Relaxed structures from a DFT study of the etch step (*Ge)(*GeF)(*Si)SiF + HF(g) → (*Ge)(*Si)SiF2 + *GeHF (HF breaking the Si-Ge dimer bond) on Si0.5Ge0.5(100)-(2×1), with one F on each dimer atom

They can include metastable forms and reference structures, such as a clean host or a free molecule. Learned potentials proposed many of the starting structures, and made any amorphous part.

A slab (F9Ge28H17Si28), relaxed in r2SCAN+rVV10 with the first 32 atoms held:
82
Lattice="11.0667 0 0 0 11.0667 0 0 0 25" pbc="T T F"
H 3.598 0.842 6.015
H 9.121 0.841 6.005
H 4.704 1.916 6.021
H 10.257 1.954 6.036
H 0.807 3.582 6.037
H 6.372 3.599 6.016
H 1.93 4.685 6.029
H 7.483 4.721 6.046
H 9.133 6.326 6.044
H 3.584 6.371 6
H 4.724 7.489 6.036
H 10.237 7.505 6.044
H 0.831 9.102 6.049
H 6.342 9.119 6.042
H 1.928 10.234 6.016
H 7.467 10.225 6.018
Ge 2.767 0 6.959
Ge 8.3 0 6.959
Si 0 2.767 6.959
Ge 5.533 2.767 6.959
Ge 2.767 5.533 6.959
Si 8.3 5.533 6.959
Si 0 8.3 6.959
Si 5.533 8.3 6.959
Si 1.383 1.383 8.343
Ge 6.917 1.383 8.343
Si 4.15 4.15 8.343
Ge 9.683 4.15 8.343
Si 1.383 6.917 8.343
Si 6.917 6.917 8.343
Ge 4.15 9.683 8.343
Ge 9.683 9.683 8.343
Si 2.727 2.806 9.671
Si 0.049 5.516 9.703
Ge 5.539 5.527 9.725
Ge 2.751 8.278 9.74
Si 8.262 8.301 9.686
Si 5.545 11.054 9.714
Ge 0.001 0.041 9.763
Ge 8.327 2.744 9.786
Ge 4.115 1.391 10.997
Ge 9.665 6.902 10.998
Si 1.372 4.13 11.12
Si 6.932 4.155 11.082
Si 1.397 9.696 11.068
Ge 6.908 9.67 11.149
Si 9.712 1.401 11.214
Ge 4.16 6.916 11.208
Ge 5.524 2.777 12.408
Si 8.286 5.539 12.381
Ge 11.056 8.321 12.395
Si 2.769 11.056 12.373
Si 0.042 2.764 12.549
Ge 2.734 5.484 12.601
Si 5.538 8.311 12.605
Ge 8.334 11.065 12.612
Si 1.433 1.302 13.813
Si 6.96 6.86 13.828
Si 4.12 9.771 13.828
Ge 9.69 4.232 13.858
Ge 1.312 6.957 13.943
Si 9.764 9.646 13.913
Ge 6.834 1.398 13.952
Ge 4.2 4.104 13.989
Ge 3.261 2.157 15.131
Ge 7.764 3.354 15.064
Si 6.044 5.118 15.117
Si 10.549 6.044 15.149
Ge 8.804 7.779 15.072
Ge 2.261 8.897 15.071
Si 0.489 10.621 15.074
Si 5.014 0.424 15.151
F 5.753 5.581 16.611
F 5.395 10.958 16.601
F 0.128 11.051 16.567
F 2.672 2.536 16.722
F 10.877 5.63 16.651
F 8.309 8.2 16.691
F 2.719 8.52 16.71
F 8.134 2.974 16.767
F 5.613 2.687 17.079
H 6.518 2.707 17.336

A slab (F9Ge28H17Si28), relaxed in r2SCAN+rVV10 with the first 32 atoms held:
82
Lattice="11.0667 0 0 0 11.0667 0 0 0 25" pbc="T T F"
H 3.598 0.842 6.015
H 9.121 0.841 6.005
H 4.704 1.916 6.021
H 10.257 1.954 6.036
H 0.807 3.582 6.037
H 6.372 3.599 6.016
H 1.93 4.685 6.029
H 7.483 4.721 6.046
H 9.133 6.326 6.044
H 3.584 6.371 6
H 4.724 7.489 6.036
H 10.237 7.505 6.044
H 0.831 9.102 6.049
H 6.342 9.119 6.042
H 1.928 10.234 6.016
H 7.467 10.225 6.018
Ge 2.767 0 6.959
Ge 8.3 0 6.959
Si 0 2.767 6.959
Ge 5.533 2.767 6.959
Ge 2.767 5.533 6.959
Si 8.3 5.533 6.959
Si 0 8.3 6.959
Si 5.533 8.3 6.959
Si 1.383 1.383 8.343
Ge 6.917 1.383 8.343
Si 4.15 4.15 8.343
Ge 9.683 4.15 8.343
Si 1.383 6.917 8.343
Si 6.917 6.917 8.343
Ge 4.15 9.683 8.343
Ge 9.683 9.683 8.343
Si 2.726 2.805 9.672
Si 0.043 5.518 9.703
Ge 5.541 5.527 9.726
Ge 2.754 8.28 9.74
Si 8.261 8.3 9.685
Si 5.547 11.049 9.714
Ge 0.001 0.043 9.763
Ge 8.328 2.746 9.786
Ge 4.117 1.385 10.993
Ge 9.66 6.903 11.002
Si 1.363 4.128 11.116
Si 6.94 4.162 11.083
Si 1.399 9.699 11.065
Si 9.71 1.402 11.216
Ge 4.165 6.919 11.209
Ge 6.907 9.663 11.154
Ge 5.535 2.769 12.393
Si 8.281 5.549 12.397
Ge 11.058 8.325 12.385
Si 2.769 11.057 12.375
Si 0.028 2.773 12.557
Ge 2.723 5.491 12.582
Si 5.546 8.301 12.623
Ge 8.341 11.053 12.609
Si 1.421 1.302 13.811
Si 4.108 9.755 13.832
Ge 6.83 1.375 13.944
Ge 4.201 4.109 13.942
Ge 9.665 4.232 13.877
Ge 1.295 6.948 13.927
Si 6.969 6.859 13.874
Si 9.768 9.635 13.911
Si 4.994 0.427 15.128
Ge 3.26 2.174 15.092
Ge 7.732 3.329 15.07
Si 6.017 5.103 15.123
Ge 8.823 7.783 15.114
Ge 2.247 8.88 15.068
Si 0.486 10.615 15.073
Si 10.561 6.031 15.179
F 5.356 0.012 16.622
F 5.579 5.48 16.605
F 11.063 5.597 16.624
F 0.13 11.048 16.566
F 2.765 2.556 16.719
F 8.323 8.333 16.686
F 2.71 8.507 16.707
F 8.195 2.991 16.761
F 8.362 5.5 17.111
H 8.398 4.586 17.334

A slab (F9Ge28H17Si28), relaxed in r2SCAN+rVV10 with the first 32 atoms held:
82
Lattice="11.0667 0 0 0 11.0667 0 0 0 25" pbc="T T F"
H 3.598 0.842 6.015
H 9.121 0.841 6.006
H 4.704 1.916 6.021
H 10.257 1.954 6.036
H 0.807 3.582 6.037
H 6.372 3.599 6.017
H 1.93 4.685 6.029
H 7.483 4.721 6.046
H 9.133 6.326 6.044
H 3.584 6.371 6
H 4.724 7.488 6.036
H 10.237 7.505 6.044
H 0.831 9.102 6.049
H 6.342 9.119 6.042
H 1.928 10.234 6.017
H 7.467 10.225 6.018
Ge 2.767 0 6.959
Ge 8.3 0 6.959
Si 0 2.767 6.959
Ge 5.533 2.767 6.959
Ge 2.767 5.533 6.959
Si 8.3 5.533 6.959
Si 0 8.3 6.959
Si 5.533 8.3 6.959
Si 1.383 1.383 8.343
Ge 6.917 1.383 8.343
Si 4.15 4.15 8.343
Ge 9.683 4.15 8.343
Si 1.383 6.917 8.343
Si 6.917 6.917 8.343
Ge 4.15 9.683 8.343
Ge 9.683 9.683 8.343
Si 2.739 2.798 9.674
Si 0.037 5.519 9.702
Ge 5.532 5.534 9.721
Ge 2.745 8.286 9.74
Si 8.27 8.287 9.687
Si 5.543 11.063 9.711
Ge 0.001 0.041 9.769
Ge 8.334 2.738 9.786
Ge 4.137 1.401 11.026
Ge 9.655 6.885 11.029
Si 1.36 4.12 11.092
Si 6.933 4.16 11.06
Si 1.397 9.699 11.081
Ge 6.918 9.678 11.117
Si 9.712 1.399 11.226
Ge 4.153 6.923 11.204
Ge 5.564 2.81 12.43
Si 8.248 5.513 12.407
Ge 11.053 8.316 12.408
Si 2.775 11.064 12.388
Si 0.047 2.774 12.548
Ge 2.7 5.481 12.56
Si 5.544 8.342 12.569
Ge 8.33 11.044 12.605
Si 1.42 1.295 13.826
Si 6.96 6.912 13.801
Si 4.122 9.758 13.832
Ge 6.838 1.39 13.945
Ge 4.164 4.113 13.936
Ge 9.673 4.23 13.858
Ge 1.315 6.944 13.945
Si 9.776 9.652 13.926
Si 5.007 0.431 15.129
Ge 3.256 2.168 15.104
Si 5.581 5.583 15.147
Si 10.544 6.038 15.148
Ge 8.81 7.789 15.076
Ge 2.263 8.885 15.067
Si 0.503 10.607 15.099
F 9.721 1.395 15.33
Ge 8.451 2.651 15.255
F 6.508 4.701 16.109
F 4.691 6.521 16.066
F 5.385 0.023 16.624
F 2.783 2.576 16.732
H 8.228 2.95 16.73
F 10.857 5.607 16.651
F 8.278 8.176 16.693
F 2.69 8.551 16.723
F 0.296 10.89 16.651
